Relaxed surfaces of Zr2Cu4As5 (I4/mmm)

Miller indices refer to the conventional cell with roughly a = 3.8 Å, c = 24.8 Å. A slab's termination, or an adsorbate's site, needn't be the most stable one. Unless it was free, the lattice is the bulk crystal's, which may come from another functional.

A (116) slab (20 As, 16 Cu and 8 Zr atoms), relaxed in RPBE with the first 22 atoms held:
44
Lattice="5.4559 0 0 0 15.0865 0 0 0 22.9191" pbc="T T F"
As 2.728 11.908 9.792
Cu 1.364 9.774 10.037
Cu 4.092 9.774 10.037
As 1.364 0.144 10.314
As 4.092 0.144 10.314
Zr 0 2.663 10.317
As 2.728 7.688 10.314
Zr 0 12.712 10.311
Cu 1.364 5.601 10.59
Cu 4.092 5.601 10.59
As 2.728 3.467 10.836
As 0 10.428 12.083
Cu 1.364 8.294 12.329
Cu 4.092 8.294 12.329
Zr 2.728 1.184 12.608
As 0 6.208 12.605
Zr 2.728 11.232 12.602
As 1.364 13.751 12.605
As 4.092 13.751 12.605
Cu 1.364 4.121 12.882
Cu 4.092 4.121 12.882
As 0 1.987 13.127
As 0 13.398 7.451
As 1.328 1.667 7.856
As 4.128 1.667 7.856
As 0 9.244 7.89
Cu 1.281 11.333 7.88
Cu 4.175 11.333 7.88
Zr 2.728 14.117 8.173
Zr 2.728 4.016 8.325
As 0 4.928 8.34
Cu 1.247 7.146 8.492
Cu 4.209 7.146 8.492
Cu 1.481 6.749 14.427
Cu 3.975 6.749 14.427
As 2.728 8.968 14.579
Zr 0 9.879 14.595
Zr 0 14.865 14.746
Cu 1.447 2.562 15.039
Cu 4.009 2.562 15.039
As 2.728 4.651 15.029
As 1.4 12.228 15.063
As 4.056 12.228 15.063
As 2.728 0.497 15.468

A (116) slab with H added as an adsorbate (20 As, 16 Cu, 1 H and 8 Zr atoms), relaxed in RPBE with the first 22 atoms held:
45
Lattice="5.4559 0 0 0 15.0865 0 0 0 22.9191" pbc="T T F"
As 0 13.398 6.201
As 1.328 1.667 6.606
As 4.128 1.667 6.606
As 0 9.244 6.64
Cu 1.281 11.333 6.63
Cu 4.175 11.333 6.63
Zr 2.728 14.117 6.923
Zr 2.728 4.016 7.075
As 0 4.928 7.09
Cu 1.247 7.146 7.242
Cu 4.209 7.146 7.242
As 2.728 11.908 8.542
Cu 1.364 9.774 8.787
Cu 4.092 9.774 8.787
As 1.364 0.144 9.064
As 4.092 0.144 9.064
Zr 0 2.663 9.067
As 2.728 7.688 9.064
Zr 0 12.712 9.061
Cu 1.364 5.601 9.34
Cu 4.092 5.601 9.34
As 2.728 3.467 9.586
As 0 10.506 10.763
Cu 1.392 8.373 11.078
Cu 4.064 8.373 11.078
As 0 6.289 11.299
Zr 2.728 11.274 11.317
Zr 2.728 1.212 11.351
As 1.365 13.761 11.377
As 4.09 13.761 11.377
As 0 2.101 11.83
Cu 1.417 4.322 11.754
Cu 4.039 4.321 11.753
As 2.728 9.077 13.189
Zr 0 9.825 13.305
Cu 1.366 6.94 13.379
Cu 4.09 6.941 13.38
Zr 0 14.939 13.464
Cu 1.463 2.673 13.749
Cu 3.993 2.673 13.749
As 2.729 4.843 13.843
As 1.351 12.278 13.789
As 4.105 12.278 13.789
H 0 7.751 14.147
As 2.728 0.597 14.203

A (116) slab with H added as an adsorbate (20 As, 16 Cu, 1 H and 8 Zr atoms), relaxed in RPBE with the first 22 atoms held:
45
Lattice="5.4559 0 0 0 15.0865 0 0 0 22.9191" pbc="T T F"
As 0 13.398 6.201
As 1.328 1.667 6.606
As 4.128 1.667 6.606
As 0 9.244 6.64
Cu 1.281 11.333 6.63
Cu 4.175 11.333 6.63
Zr 2.728 14.117 6.923
Zr 2.728 4.016 7.075
As 0 4.928 7.09
Cu 1.247 7.146 7.242
Cu 4.209 7.146 7.242
As 2.728 11.908 8.542
Cu 1.364 9.774 8.787
Cu 4.092 9.774 8.787
As 1.364 0.144 9.064
As 4.092 0.144 9.064
Zr 0 2.663 9.067
As 2.728 7.688 9.064
Zr 0 12.712 9.061
Cu 1.364 5.601 9.34
Cu 4.092 5.601 9.34
As 2.728 3.467 9.586
As 0 10.509 10.759
Cu 1.409 8.42 11.112
Cu 4.047 8.42 11.112
As 0 6.288 11.281
Zr 2.728 11.299 11.327
Zr 2.728 1.235 11.403
As 1.354 13.777 11.375
As 4.102 13.777 11.375
As 0 2.082 11.739
Cu 1.4 4.235 11.814
Cu 4.056 4.235 11.814
Cu 1.504 6.694 13.098
Cu 3.951 6.694 13.098
As 2.728 8.978 13.319
Zr 0 9.935 13.29
Zr 0 14.998 13.508
As 1.343 12.298 13.781
As 4.113 12.298 13.781
Cu 1.377 2.561 13.923
Cu 4.079 2.561 13.923
As 2.728 4.641 13.92
As 2.728 0.484 14.145
H 0 1.869 14.679

A (116) slab with CH3 added as an adsorbate (20 As, 1 C, 16 Cu, 3 H and 8 Zr atoms), relaxed in RPBE with the first 22 atoms held:
48
Lattice="5.4559 0 0 0 15.0865 0 0 0 22.9191" pbc="T T F"
As 0 13.398 6.201
As 1.328 1.667 6.606
As 4.128 1.667 6.606
As 0 9.244 6.64
Cu 1.281 11.333 6.63
Cu 4.175 11.333 6.63
Zr 2.728 14.117 6.923
Zr 2.728 4.016 7.075
As 0 4.928 7.09
Cu 1.247 7.146 7.242
Cu 4.209 7.146 7.242
As 2.728 11.908 8.542
Cu 1.364 9.774 8.787
Cu 4.092 9.774 8.787
As 1.364 0.144 9.064
As 4.092 0.144 9.064
Zr 0 2.663 9.067
As 2.728 7.688 9.064
Zr 0 12.712 9.061
Cu 1.364 5.601 9.34
Cu 4.092 5.601 9.34
As 2.728 3.467 9.586
As 5.428 10.517 10.761
Cu 4.041 8.339 11.112
Cu 1.311 8.423 11.054
Zr 2.704 11.279 11.307
Zr 2.734 1.201 11.358
As 0.007 6.263 11.411
As 1.361 13.761 11.377
As 4.089 13.76 11.371
Cu 4.06 4.251 11.741
As 0.017 2.045 11.803
Cu 1.412 4.212 11.751
Cu 2.346 6.552 12.424
As 2.649 9.078 13.125
Zr 5.39 9.919 13.364
Cu 4.486 7.286 13.523
Zr 5.452 14.941 13.467
Cu 4.044 2.601 13.748
Cu 1.444 2.601 13.778
As 1.387 12.314 13.796
As 4.042 12.317 13.799
As 2.772 4.667 13.892
As 2.735 0.561 14.223
C 5.331 8.151 15.193
H 0.871 7.765 15.439
H 5.286 9.199 15.59
H 4.596 7.642 15.841

A (116) slab with CH3 added as an adsorbate (20 As, 1 C, 16 Cu, 3 H and 8 Zr atoms), relaxed in RPBE with the first 22 atoms held:
48
Lattice="5.4559 0 0 0 15.0865 0 0 0 22.9191" pbc="T T F"
As 0 13.398 6.201
As 1.328 1.667 6.606
As 4.128 1.667 6.606
As 0 9.244 6.64
Cu 1.281 11.333 6.63
Cu 4.175 11.333 6.63
Zr 2.728 14.117 6.923
Zr 2.728 4.016 7.075
As 0 4.928 7.09
Cu 1.247 7.146 7.242
Cu 4.209 7.146 7.242
As 2.728 11.908 8.542
Cu 1.364 9.774 8.787
Cu 4.092 9.774 8.787
As 1.364 0.144 9.064
As 4.092 0.144 9.064
Zr 0 2.663 9.067
As 2.728 7.688 9.064
Zr 0 12.712 9.061
Cu 1.364 5.601 9.34
Cu 4.092 5.601 9.34
As 2.728 3.467 9.586
As 0 10.534 10.78
Cu 1.398 8.494 11.148
Cu 4.057 8.494 11.148
As 0 6.355 11.236
Zr 2.728 11.282 11.322
Zr 2.728 1.221 11.356
As 1.37 13.772 11.377
As 4.086 13.772 11.377
As 0 2.096 11.802
Cu 1.408 4.312 11.768
Cu 4.048 4.312 11.768
Cu 1.511 6.709 13.059
Cu 3.946 6.71 13.06
As 2.727 8.999 13.26
Zr 0 9.947 13.542
Zr 0 14.979 13.465
Cu 1.436 2.623 13.753
Cu 4.02 2.623 13.753
As 1.411 12.377 13.776
As 4.044 12.378 13.775
As 2.728 4.716 13.93
As 2.728 0.585 14.224
C 5.454 9.075 15.644
H 5.445 7.975 15.725
H 0.896 9.431 16.179
H 4.566 9.446 16.184

A (116) slab (20 As, 16 Cu and 8 Zr atoms), relaxed in RPBE with the first 22 atoms held:
44
Lattice="5.4559 0 0 0 15.0865 0 0 0 22.9191" pbc="T T F"
As 0 13.398 6.201
As 1.328 1.667 6.606
As 4.128 1.667 6.606
As 0 9.244 6.64
Cu 1.281 11.333 6.63
Cu 4.175 11.333 6.63
Zr 2.728 14.117 6.923
Zr 2.728 4.016 7.075
As 0 4.928 7.09
Cu 1.247 7.146 7.242
Cu 4.209 7.146 7.242
As 2.728 11.908 8.542
Cu 1.364 9.774 8.787
Cu 4.092 9.774 8.787
As 1.364 0.144 9.064
As 4.092 0.144 9.064
Zr 0 2.663 9.067
As 2.728 7.688 9.064
Zr 0 12.712 9.061
Cu 1.364 5.601 9.34
Cu 4.092 5.601 9.34
As 2.728 3.467 9.586
As 0 10.514 10.76
Cu 1.421 8.442 11.103
Cu 4.037 8.442 11.103
As 0 6.329 11.284
Zr 2.728 11.281 11.319
Zr 2.728 1.213 11.356
As 1.363 13.766 11.367
As 4.093 13.767 11.367
As 0 2.082 11.809
Cu 1.411 4.309 11.77
Cu 4.046 4.31 11.77
Cu 1.495 6.77 13.117
Cu 3.963 6.769 13.118
As 2.729 9.019 13.334
Zr 0.001 9.949 13.296
Zr 0.001 14.946 13.463
Cu 1.445 2.617 13.752
Cu 4.012 2.618 13.752
As 1.385 12.293 13.785
As 4.073 12.293 13.785
As 2.728 4.725 13.918
As 2.728 0.564 14.215
